Relaxed structures: amorphous SiO2/HfO2 with an oxide layer of 75% Nd and 25% Ge

Each slab has the added oxide between SiO2 below and HfO2 above. Learned potentials melted, quenched and relaxed it. DFT then relaxed only its middle, for up to 12 steps.

A slab (Ge2Hf24Nd6O109Si24), relaxed in r2SCAN:
165
Lattice="10.5 0 0 0 10.5 0 0 0 30" pbc="T T F"
O 2.502 4.258 5.387
O 5.231 5.897 5.609
O 10.445 3.09 5.806
Si 3.899 4.96 6.037
O 7.493 2.953 6.231
O 7.966 6.501 6.266
Si 1.437 3.488 6.4
O 4.702 3.563 6.364
Si 9.06 3.06 6.746
Si 6.396 6.218 6.753
O 0.376 6.528 6.779
O 3.147 6.063 7.009
O 2.119 2.193 7.064
Si 6.14 3.351 7.113
Si 9.309 6.097 7.149
O 9.16 4.525 7.39
O 5.918 7.503 7.609
O 6.425 4.864 7.69
Si 1.668 5.991 7.699
O 9.197 1.808 7.779
O 1.319 4.409 7.76
O 5.834 2.175 8.183
O 5.696 10.062 8.347
O 3.481 0.656 8.429
Si 2.323 1.757 8.617
O 9.209 6.753 8.597
Si 5.029 0.92 8.847
Si 6.169 8.598 8.768
O 7.749 8.847 8.96
O 0.892 1.212 9.138
O 1.892 6.64 9.179
Si 9.854 1.72 9.262
O 2.84 2.995 9.534
Si 8.95 7.976 9.606
O 10.291 8.886 9.892
O 9.819 3.246 9.95
O 5.737 7.925 10.224
O 8.819 1.16 10.412
O 5.107 0.799 10.471
Si 1.632 6.512 10.786
O 7.278 3.498 10.994
Si 3.03 3.738 10.953
O 8.288 7.33 10.991
Si 8.754 2.789 11.104
O 2.716 5.31 11.185
Si 0.746 9.224 11.216
O 4.604 3.551 11.26
O 1.913 8.076 11.287
O 1.49 0.195 11.373
O 0.239 6.14 11.451
Si 6.82 7.978 11.462
O 7.18 9.476 11.785
O 1.959 2.96 11.958
Si 6.014 3.299 12.006
Si 5.017 0.583 12.095
Si 2.061 1.348 12.348
O 10.174 9.217 12.415
O 3.617 1.259 12.531
O 6.124 1.753 12.585
O 9.135 2.534 12.604
O 6.491 7.01 12.804
Nd 8.473 0.353 12.919
O 4.983 9.747 12.941
O 5.965 4.386 13.207
Nd 9.729 7.164 13.24
O 1.38 1.286 13.805
Si 6.576 5.711 13.893
O 8.172 5.356 14.124
O 1.468 6.639 14.175
O 8.251 8.81 14.481
O 1.541 9.251 14.46
Nd 2.005 4.466 14.556
O 10.348 4.079 14.688
Nd 5.622 8.673 14.787
Si 1.143 0.216 14.935
O 10.026 0.375 15.086
O 7.288 0.586 15.067
Si 2.087 7.846 15.078
O 3.624 7.77 15.184
O 5.93 6.202 15.256
Si 9.193 4.967 15.374
O 9.694 6.498 15.67
Ge 8.594 9.995 15.773
O 1.639 0.798 16.219
O 5.535 2.938 16.398
O 1.421 7.79 16.58
Nd 0.013 2.314 16.74
O 1.657 4.062 16.697
O 8.738 4.198 16.695
Hf 6.396 1.309 16.829
O 5.395 10.023 16.773
O 9.127 8.757 17.003
Ge 10.312 7.408 17.107
O 8.405 0.637 17.261
Nd 5.382 4.789 17.744
O 3.381 5.917 18.343
O 10.336 6.105 18.297
O 7.277 6.053 18.415
O 7.173 3.366 18.644
O 0.197 0.656 18.66
O 3.464 3.326 18.684
Hf 1.95 4.584 18.69
O 3.414 8.552 18.685
O 10.478 3.414 18.755
O 0.162 8.575 18.811
O 7.074 8.795 18.828
Hf 5.153 9.648 18.785
O 6.216 0.909 18.916
Hf 8.701 4.698 18.872
Hf 8.914 9.801 18.963
O 3.652 0.495 19.16
Hf 1.856 9.935 19.214
Hf 3.539 7.094 20.109
O 8.697 0.866 20.24
Hf 7.065 2.189 20.241
O 5.303 6.137 20.153
Hf 7.003 7.199 20.157
Hf 0.01 1.998 20.269
Hf 3.413 2.151 20.273
O 1.704 6.037 20.257
Hf 0.044 7.161 20.325
O 8.819 6.053 20.438
O 1.698 0.839 20.628
O 1.738 3.362 20.645
O 8.774 3.386 20.692
O 1.776 8.594 20.744
O 8.866 8.611 20.692
O 5.238 8.65 20.658
O 5.247 2.964 20.759
O 0.014 2.146 22.372
O 3.512 2.146 22.373
O 7.014 2.148 22.372
O 0.015 7.396 22.374
O 3.513 7.396 22.375
O 7.017 7.397 22.375
O 0.02 4.673 22.569
O 3.518 4.672 22.569
O 7.019 4.675 22.566
O 0.018 9.922 22.568
O 3.517 9.922 22.569
O 7.018 9.923 22.566
Hf 1.768 3.558 22.858
Hf 5.269 3.559 22.856
Hf 8.768 3.56 22.856
Hf 1.767 8.808 22.86
Hf 5.268 8.81 22.858
Hf 8.768 8.809 22.859
Hf 0.018 0.895 23.956
Hf 3.519 0.895 23.957
Hf 7.019 0.895 23.955
Hf 0.02 6.144 23.959
Hf 3.52 6.143 23.959
Hf 7.02 6.144 23.958
O 1.764 2.188 24.331
O 5.266 2.189 24.327
O 8.765 2.189 24.328
O 1.765 7.438 24.334
O 5.266 7.439 24.33
O 8.768 7.439 24.332
O 1.771 4.996 24.384
O 5.271 4.997 24.382
O 8.769 4.998 24.382
O 1.769 10.246 24.383
O 5.27 10.248 24.381
O 8.768 10.247 24.382

A slab (Ge2Hf24Nd6O109Si24), relaxed in r2SCAN:
165
Lattice="10.5 0 0 0 10.5 0 0 0 29" pbc="T T F"
O 4.016 4.548 5.201
O 1.372 5.433 5.32
O 9.2 5.596 5.273
O 5.059 8.904 5.282
O 6.581 5.103 5.407
O 3.246 7.139 5.38
O 7.426 7.683 5.446
O 7.062 10.428 5.519
O 5.934 2.507 5.565
O 8.515 2.015 5.668
O 2.529 9.743 5.659
O 0.161 3.307 5.841
Si 2.9 5.617 5.788
Si 5.436 4.038 5.872
Si 7.759 6.128 5.855
Si 6.535 8.962 5.948
O 0.315 0.647 5.971
Si 0.003 4.905 5.994
Si 3.629 8.592 5.952
Si 7.073 1.446 6.098
Si 9.963 1.967 6.371
Si 1.467 10.311 6.744
O 2.956 5.472 7.413
O 5.168 4.098 7.487
O 7.894 6.068 7.466
O 0.84 8.974 7.462
O 10.377 5.223 7.593
O 3.792 8.636 7.588
O 6.391 8.9 7.587
O 7.075 1.338 7.717
O 2.117 0.875 7.817
O 5.305 6.587 7.947
O 9.82 1.981 7.991
Si 4.356 5.309 8.212
O 4.625 1.343 8.296
Si 5.158 8.145 8.329
Si 9.157 5.873 8.446
O 9.514 7.413 8.736
Si 10.455 8.685 8.77
O 9.444 9.979 8.842
Si 6.098 1.384 9.003
Si 3.142 1.264 9.072
Si 9.426 1.022 9.193
O 6.155 2.817 9.795
O 8.861 5.068 9.801
O 4.218 5.173 9.776
O 2.555 2.617 9.905
O 5.168 8.208 9.907
O 6.605 0.268 10.002
O 0.885 8.476 10.046
O 3.254 0.196 10.307
O 9.426 1.411 10.675
O 0.58 4.168 10.779
Si 1.964 3.457 11.216
Si 9.775 5.037 11.154
Si 5.915 2.774 11.39
Si 4.335 5.26 11.366
Si 5.455 8.073 11.492
O 10.059 6.575 11.578
Si 0.403 8.016 11.554
Si 3.952 0.285 11.816
O 4.768 1.717 11.79
O 2.9 4.676 11.797
O 5.543 4.294 11.872
Nd 7.817 10.265 11.889
O 4.575 6.74 11.988
O 6.969 7.904 11.977
O 7.276 2.311 12.117
O 9.941 9.221 12.052
O 4.937 9.503 12.051
O 8.905 4.404 12.377
O 1.73 7.821 12.374
O 1.74 2.624 12.607
O 2.988 0.291 13.067
Si 8.337 3.022 13.158
Nd 0.639 0.38 13.4
O 9.398 1.936 13.549
O 6.956 0.009 13.901
Nd 7.736 6.278 13.9
O 7.361 3.755 14.248
Ge 2.239 3.234 14.295
Nd 2.413 6.992 14.284
O 3.89 3.8 14.368
O 1.325 4.696 14.581
O 1.614 9.309 14.769
O 9.516 9.609 14.835
O 1.829 1.81 15.235
O 9.333 5.925 15.238
O 4.138 8.076 15.211
Ge 7.826 9.906 15.239
Hf 5.639 3.699 15.304
O 5.893 5.768 15.327
O 7.222 8.194 15.379
O 5.387 1.717 15.59
Nd 3.596 10.367 15.555
O 1.142 7.055 16.202
Hf 0.286 5.2 16.348
Hf 5.625 7.525 16.347
Hf 0.348 8.944 16.292
O 7.665 0.363 16.703
O 9.78 3.607 17.087
O 10.368 0.176 17.232
O 5.356 9.441 17.205
O 2.018 4.125 17.255
O 5.868 3.636 17.358
O 2.134 9.481 17.36
O 9.252 8.357 17.549
Hf 5.624 1.548 17.558
O 3.73 1.281 17.706
Nd 1.261 1.91 17.711
O 5.718 6.873 18.272
Hf 8.746 0.047 18.441
O 0.089 5.728 18.519
O 2.785 6.665 18.58
O 9.377 1.784 18.912
O 7.999 5.694 18.869
O 6.682 0.494 18.959
Hf 9.295 3.879 18.973
Hf 2.309 8.461 18.999
Hf 2.289 4.847 19.076
Hf 6.04 4.894 19.086
Hf 9.3 7.214 19.123
Hf 5.885 9.135 19.109
O 4.127 4.085 19.521
O 0.76 3.462 19.633
O 7.786 8.667 19.639
O 7.362 3.459 19.653
O 0.446 8.444 19.684
O 4.061 8.911 19.746
O 2.325 4.838 21.294
O 5.827 4.839 21.294
O 9.325 4.838 21.293
O 2.324 10.091 21.306
O 5.827 10.089 21.304
O 9.323 10.09 21.309
O 2.325 2.309 21.493
O 5.822 2.311 21.494
O 9.323 2.311 21.495
O 2.325 7.564 21.498
O 5.823 7.563 21.497
O 9.325 7.563 21.499
Hf 0.575 3.424 21.775
Hf 4.074 3.424 21.777
Hf 7.573 3.425 21.776
Hf 0.575 8.678 21.791
Hf 4.075 8.676 21.788
Hf 7.574 8.677 21.789
Hf 2.324 0.841 22.888
Hf 5.824 0.839 22.887
Hf 9.323 0.843 22.889
Hf 2.324 6.086 22.88
Hf 5.823 6.086 22.88
Hf 9.323 6.085 22.88
O 0.574 1.986 23.305
O 4.072 1.984 23.308
O 7.572 1.986 23.306
O 0.574 4.79 23.25
O 4.075 4.79 23.251
O 7.577 4.791 23.25
O 0.574 7.23 23.309
O 4.073 7.23 23.31
O 7.572 7.231 23.309
O 0.575 10.044 23.265
O 4.078 10.042 23.262
O 7.572 10.044 23.265

A slab (Ge2Hf24Nd6O109Si24), relaxed in r2SCAN:
165
Lattice="10.5 0 0 0 10.5 0 0 0 30" pbc="T T F"
O 4.233 2.712 5.538
O 6.726 3.791 5.468
O 1.91 1.123 5.927
O 9.252 4.657 5.964
O 4.84 5.424 6.132
Si 5.255 3.833 6.153
O 0.233 6.815 6.281
O 0.331 9.541 6.303
Si 3.357 1.663 6.454
Si 7.985 3.82 6.496
O 4.16 0.255 6.682
O 8.288 2.269 6.814
O 8.543 8.26 6.756
Si 10.364 5.351 6.919
Si 10.164 8.204 6.916
Si 1.011 0.326 7.029
O 1.026 4.237 7.062
O 6.202 9.382 7.155
O 4.175 7.852 7.288
Si 4.406 6.244 7.497
Si 4.647 9.438 7.535
O 10.489 1.35 7.734
O 2.946 2.609 7.735
O 5.408 3.419 7.75
Si 7.622 9.087 7.809
O 7.623 4.59 7.886
O 3.037 5.492 7.888
Si 8.918 1.454 8.052
Si 2.288 4.052 8.063
O 8.337 10.475 8.146
O 1.908 10.267 8.253
O 9.9 5.67 8.451
O 10.433 8.205 8.53
Si 6.268 4.406 8.739
O 5.475 5.844 8.706
O 4.267 9.809 9.076
O 7.386 8.302 9.194
O 8.599 2.178 9.45
Si 10.288 6.881 9.457
Si 2.906 10.484 9.594
O 1.936 4.162 9.693
O 5.329 3.475 10.056
O 7.353 4.669 10.108
O 1.19 6.723 10.242
O 3.579 1.374 10.258
O 6.314 1.023 10.434
Si 7.879 1.449 10.687
Si 5.001 2.083 10.704
O 9.095 6.738 10.739
O 2.002 9.866 10.739
Si 1.974 5.378 10.789
O 8.655 0.105 11.084
Si 7.677 5.792 11.111
Nd 6.722 9.044 11.207
O 3.45 5.858 11.277
O 6.304 6.603 11.502
O 4.566 8.385 11.628
Nd 0.373 0.324 11.698
O 8.111 2.53 11.841
Si 4.639 6.836 11.929
O 0.853 4.992 11.968
O 5.109 2.148 12.356
O 8.161 5.118 12.581
Si 8.207 3.55 13.053
Nd 10.111 7.155 13.091
O 8.208 8.425 13.058
O 0.774 9.102 13.395
Si 0.666 4.325 13.506
O 4.58 6.489 13.511
O 6.72 0.309 13.645
O 1.089 1.125 13.647
O 2.009 3.502 13.638
Si 5.873 1.689 13.722
O 9.736 3.364 13.665
O 7.091 2.908 14.117
O 0.33 5.565 14.443
Si 0.893 10.25 14.567
O 4.639 1.538 14.797
Hf 7.75 9.226 14.832
Hf 2.541 2.147 14.931
Si 4.88 6.967 15.026
O 5.918 8.283 15.061
O 9.846 10.369 15.126
O 2.246 10.488 15.471
O 3.547 7.62 15.738
O 5.504 5.704 15.793
O 8.839 7.898 15.843
Nd 9.07 1.906 15.855
O 0.869 2.475 16.128
O 3.238 3.588 16.106
Nd 4.593 9.936 16.183
O 7.331 0.032 16.382
O 0.93 7.888 16.702
Hf 4.753 4.517 17.187
Ge 9.755 7.964 17.337
Ge 2.509 7.465 17.373
Hf 1.623 3.702 17.573
O 3.054 5.752 17.706
O 5.923 3.096 17.789
O 3.549 8.823 17.917
O 8.86 1.954 17.979
O 0.445 5.131 17.978
O 9.675 9.545 18.213
O 5.343 0.111 18.288
O 9.179 6.768 18.477
Hf 7.422 10.454 18.468
O 3.369 3.194 18.595
O 5.348 5.834 18.746
O 0.87 2.661 19.192
O 1.938 7.324 19.231
O 7.119 8.711 19.171
Hf 4.05 9.815 19.674
O 2.147 10.35 19.674
Hf 9.067 2.701 19.793
Hf 5.844 2.788 19.769
Hf 0.339 6.07 19.766
Hf 3.651 6.113 19.833
O 7.282 1.372 19.926
O 7.423 3.984 19.887
Nd 7.26 6.535 19.871
Hf 0.316 9.75 19.981
Hf 2.507 2.884 20.343
O 2.048 4.86 20.295
O 9.848 0.889 20.524
O 4.291 1.285 20.501
O 9.79 4.535 20.544
O 4.388 7.938 20.493
O 4.479 4.274 20.602
O 10.08 7.947 20.558
O 0.733 2.751 22.155
O 5.983 2.753 22.154
O 0.73 6.241 22.156
O 5.982 6.244 22.156
O 0.729 9.742 22.152
O 5.978 9.747 22.151
O 8.704 2.745 22.349
O 3.45 9.739 22.349
O 8.702 9.745 22.343
O 3.455 2.744 22.355
O 3.453 6.241 22.355
O 8.703 6.244 22.352
Hf 4.564 0.991 22.636
Hf 9.816 0.995 22.634
Hf 4.569 4.493 22.642
Hf 9.819 4.494 22.639
Hf 4.564 7.991 22.638
Hf 9.816 7.994 22.635
Hf 1.98 2.741 23.742
Hf 7.231 2.743 23.738
Hf 1.979 6.239 23.743
Hf 7.231 6.244 23.741
Hf 1.978 9.738 23.739
Hf 7.23 9.743 23.734
O 0.682 0.995 24.108
O 5.934 0.997 24.108
O 0.686 4.494 24.116
O 5.937 4.497 24.117
O 0.682 7.991 24.111
O 5.934 7.998 24.109
O 3.123 0.986 24.161
O 8.375 0.991 24.159
O 3.128 4.489 24.168
O 8.378 4.492 24.162
O 3.124 7.991 24.166
O 8.375 7.997 24.16

A slab (Ge2Hf24Nd6O109Si24), relaxed in r2SCAN:
165
Lattice="10.5 0 0 0 10.5 0 0 0 30" pbc="T T F"
O 2.177 1.953 5.291
O 4.917 3.121 5.553
O 10.025 1.533 5.709
O 7.594 2.522 5.805
O 1.139 9.95 5.811
O 7.888 10.375 5.938
Si 1.027 1.058 6.069
Si 3.613 2.255 6.064
O 4.228 0.771 6.238
O 7.317 7.693 6.335
Si 8.544 1.323 6.354
Si 6.32 3.353 6.39
O 6.665 4.953 6.397
O 0.892 7.412 6.55
O 9.104 5.886 6.671
O 3.289 8.769 6.689
O 0.946 4.78 6.892
Si 1.653 8.799 6.858
Si 7.343 9.203 6.938
Si 7.544 6.204 6.978
Si 0.102 6.146 7.199
Si 4.272 9.977 7.208
O 5.803 9.532 7.33
O 3.107 3.1 7.364
O 1.308 1.248 7.675
O 6.145 2.661 7.868
Si 2.081 4.221 7.899
O 8.712 1.345 7.998
O 8.376 9.32 8.218
O 3.034 5.487 8.255
O 1.35 9.315 8.4
O 3.615 0.023 8.593
O 7.179 6.339 8.557
Si 2.012 0.276 8.786
O 10.498 6.438 8.779
Si 8.544 0.18 9.122
O 1.504 3.55 9.307
Si 6.419 2.567 9.478
Si 3.341 5.822 9.826
O 4.913 6.001 9.829
O 7.228 1.042 9.855
O 6.867 4.083 9.913
Si 6.495 5.694 9.877
O 2.33 7.041 10.121
Si 0.696 7.117 10.127
O 9.684 0.227 10.206
O 1.768 0.691 10.289
O 5.25 2.104 10.505
O 0.505 8.61 10.684
Si 1.826 3.553 10.922
O 8.447 8.609 10.854
O 2.982 4.709 10.98
O 6.018 9.305 11.011
O 6.918 6.611 11.116
Ge 5.732 0.549 11.32
O 10.475 6.283 11.272
Si 9.762 9.471 11.258
Si 7.073 8.161 11.551
O 4.042 0.199 11.693
Si 2.504 0.711 11.741
O 0.449 3.809 11.71
O 2.534 2.38 11.879
Si 10.263 5.141 12.37
O 8.705 5.009 12.676
O 9.761 9.798 12.774
O 1.982 10.21 12.844
O 6.16 0.779 13.061
O 6.95 8.165 13.15
O 5.829 4.394 13.416
O 0.561 5.618 13.678
O 8.086 2.466 13.766
Nd 3.947 3.357 14.009
Nd 0.663 8.557 14.02
Nd 4.22 9.754 13.996
Hf 7.597 4.371 14.147
O 2.953 7.785 14.272
Si 7.054 1.421 14.382
O 3.486 1.207 14.694
Ge 7.399 7.757 14.797
O 9.017 8.263 15.134
O 1.654 2.851 15.239
O 2.988 5.171 15.174
O 7.601 0.287 15.34
O 5.962 2.394 15.251
Hf 0.862 4.609 15.442
O 7.322 6.114 15.39
O 5.861 8.46 15.426
Si 2.815 6.756 15.504
O 0.944 10.216 15.57
O 9.372 4.112 15.681
O 1.233 6.803 16.012
Hf 2.17 1.152 16.259
O 3.89 9.763 16.429
Nd 9.412 10.042 16.637
O 3.887 7.118 16.686
Si 4.808 8.495 16.713
Hf 5.663 2.724 17.283
O 0.202 1.806 17.407
O 3.65 2.285 17.385
O 5.429 4.673 17.361
O 0.896 4.663 17.48
O 7.656 2.521 17.638
Hf 9.501 3.499 17.636
Nd 7.095 6.25 18.002
O 8.817 7.998 18.046
O 5.75 8.296 18
O 0.745 8.698 18.008
Hf 0.232 6.707 18.087
O 9.089 5.328 18.34
O 2.099 0.389 18.539
O 5.684 0.893 18.483
Nd 3.401 4.911 18.652
O 9.097 0.193 18.877
O 2.053 6.731 18.961
Hf 3.783 1.325 19.309
Hf 0.443 1.247 19.428
Hf 7.458 1.264 19.407
O 5.254 3.119 19.467
O 9.241 2.706 19.596
O 2.117 2.792 19.613
Hf 1.876 8.744 19.649
Hf 8.986 8.766 19.928
O 3.805 9.73 19.943
Hf 5.49 8.613 20.007
O 4.357 6.854 20.089
O 10.469 7.224 20.127
O 7.285 7.235 20.16
O 7.159 9.86 20.207
O 0.376 9.892 20.393
O 7.295 4.558 21.037
O 3.714 4.535 21.07
O 0.283 4.579 21.08
O 3.866 1.905 21.282
O 7.249 2.035 21.267
O 0.334 2.039 21.352
Hf 5.525 3.589 21.477
Hf 9.048 3.609 21.529
Hf 1.97 3.559 21.561
O 2.022 8.003 21.912
O 5.524 8.002 21.907
O 9.036 7.998 21.911
Hf 0.294 6.465 22.11
Hf 3.794 6.468 22.109
Hf 7.298 6.466 22.109
O 2.027 0.073 22.589
O 5.532 0.074 22.577
O 9.027 0.069 22.591
O 2.043 5.479 22.608
O 5.544 5.482 22.606
O 9.042 5.475 22.616
Hf 0.273 1.171 23.136
Hf 3.774 1.174 23.126
Hf 7.275 1.173 23.137
O 2.033 2.51 23.291
O 5.531 2.509 23.293
O 9.034 2.506 23.309
Hf 2.03 8.905 23.718
Hf 5.53 8.91 23.712
Hf 9.033 8.902 23.719
O 3.783 7.655 23.85
O 7.284 7.657 23.847
O 0.284 7.651 23.856
O 0.279 10.091 24.437
O 3.785 10.096 24.429
O 7.273 10.095 24.438

A slab (Ge2Hf24Nd6O109Si24), relaxed in r2SCAN:
165
Lattice="10.5 0 0 0 10.5 0 0 0 29" pbc="T T F"
O 7.251 0.693 5.141
O 4.544 0.043 5.225
O 0.292 7.362 5.172
O 1.915 9.595 5.297
O 9.718 9.804 5.257
O 3.735 7.748 5.367
O 5.562 2.706 5.615
O 0.119 4.393 5.59
Si 0.486 8.895 5.742
Si 3.477 9.357 5.747
Si 5.759 1.071 5.778
Si 8.717 0.44 5.873
O 9.642 1.796 5.872
O 4.323 5.068 5.872
Si 0.344 5.976 6.069
Si 3.5 6.407 6.329
Si 5.507 4.121 6.487
O 1.92 6.02 6.546
Si 10.071 3.192 6.584
O 6.832 5.11 6.619
O 9.479 6.137 6.998
O 8.721 3.647 7.349
O 8.28 10.356 7.345
O 5.866 0.78 7.375
O 0.529 8.757 7.376
O 3.595 9.379 7.376
Si 8.234 5.179 7.486
O 0.654 3.058 7.8
O 4.152 6.838 7.756
O 6.113 8.684 7.761
O 5.189 3.599 7.995
Si 6.819 10.139 8.028
Si 4.563 8.34 8.18
O 0.574 0.648 8.372
O 3.005 2.102 8.601
Si 0.458 9.596 8.748
Si 1.381 2.004 8.781
O 7.954 5.82 8.963
Si 4.264 2.986 9.207
O 9.611 9.427 9.643
O 7.077 10.233 9.594
O 4.185 8.426 9.747
O 1.673 9.147 9.685
O 3.659 4.247 10.024
O 5.168 2.107 10.235
O 2.166 6.612 10.177
O 8.906 1.434 10.276
O 1.072 2.349 10.316
Si 8.569 5.562 10.409
Si 2.707 8.154 10.399
Si 8.501 10.355 10.363
O 8.318 4.024 10.65
Ge 2.785 5.254 11.116
O 9.344 6.52 11.306
Si 8.545 2.576 11.365
Si 5.611 1.661 11.756
O 5.642 0.044 11.872
Si 0.947 2.798 11.854
O 1.516 4.334 11.933
O 8.232 9.951 11.9
O 2.733 8.477 11.975
O 7.152 2.209 12.073
O 9.858 2.774 12.299
O 3.801 6.076 12.273
O 6.665 7.913 12.41
Si 6.74 9.493 12.561
O 1.705 1.759 12.795
O 4.653 2.408 12.809
Si 3.155 7.38 13.121
Nd 9.984 7.372 13.605
O 1.778 6.831 13.796
O 4.281 7.9 14.103
O 6.775 9.972 14.102
O 8.499 5.655 14.174
Nd 6.135 6.403 14.179
O 10.089 9.428 14.327
Si 2.039 1.615 14.399
Si 4.575 3.019 14.356
O 4.825 4.581 14.415
O 2.85 0.277 14.774
O 2.942 2.942 14.765
Nd 8.619 0.59 14.918
O 8.092 2.795 15.139
O 0.652 1.685 15.234
O 5.444 2.045 15.302
Ge 8.558 4.462 15.46
Nd 1.784 5.329 15.715
Nd 5.009 9.766 15.711
O 6.548 7.735 15.937
O 10.242 4.23 16.011
O 0.097 7.134 15.974
Nd 1.163 9.616 15.997
O 7.037 4.763 16.343
O 3.141 8.407 16.54
O 7.208 0.613 16.927
Hf 6.677 2.666 16.94
O 9.756 0.473 16.987
Hf 0.074 2.433 17.251
O 1.9 3.584 17.4
O 4.543 0.63 17.603
O 4.856 3.396 17.559
O 1.675 1.004 17.729
O 4.974 6.065 17.746
Hf 6.863 7.004 17.731
O 8.636 2.817 17.785
O 1.748 6.227 17.819
O 8.652 5.853 17.854
Hf 10.209 7.173 17.961
Hf 3.334 2.222 18.093
Hf 3.541 7.47 18.217
O 8.474 8.483 18.208
O 5.504 8.518 18.315
O 0.753 8.848 18.253
Hf 8.48 10.488 18.548
O 0.007 3.539 19.143
O 6.76 3.49 19.136
Hf 8.57 4.4 19.269
Hf 5.101 4.673 19.265
Hf 1.641 4.759 19.303
Hf 4.985 10.162 19.304
Hf 1.541 10.266 19.358
O 3.212 8.974 19.464
O 3.31 3.562 19.602
O 6.81 0.514 19.656
O 10.187 0.61 19.677
O 6.778 6.005 19.704
O 10.431 6.089 19.733
O 3.303 0.957 19.795
O 3.341 6.082 19.804
O 1.555 4.843 21.412
O 5.055 4.841 21.41
O 8.552 4.844 21.413
O 1.556 10.094 21.409
O 5.053 10.091 21.411
O 8.552 10.094 21.408
O 1.555 2.12 21.605
O 5.054 2.117 21.605
O 8.553 2.12 21.604
O 1.553 7.369 21.603
O 5.054 7.366 21.605
O 8.553 7.368 21.604
Hf 3.303 1.003 21.896
Hf 6.803 1.003 21.895
Hf 10.304 1.006 21.892
Hf 3.303 6.253 21.893
Hf 6.803 6.253 21.896
Hf 10.303 6.254 21.896
Hf 1.555 3.589 22.996
Hf 5.055 3.588 22.994
Hf 8.554 3.588 22.995
Hf 1.555 8.839 22.992
Hf 5.054 8.836 22.994
Hf 8.554 8.839 22.992
O 3.304 2.439 23.423
O 6.805 2.439 23.421
O 10.304 2.441 23.42
O 3.305 4.88 23.367
O 6.801 4.88 23.368
O 10.304 4.882 23.369
O 3.303 7.688 23.418
O 6.804 7.689 23.421
O 10.304 7.692 23.42
O 3.303 10.129 23.368
O 6.804 10.13 23.367
O 10.303 10.132 23.361
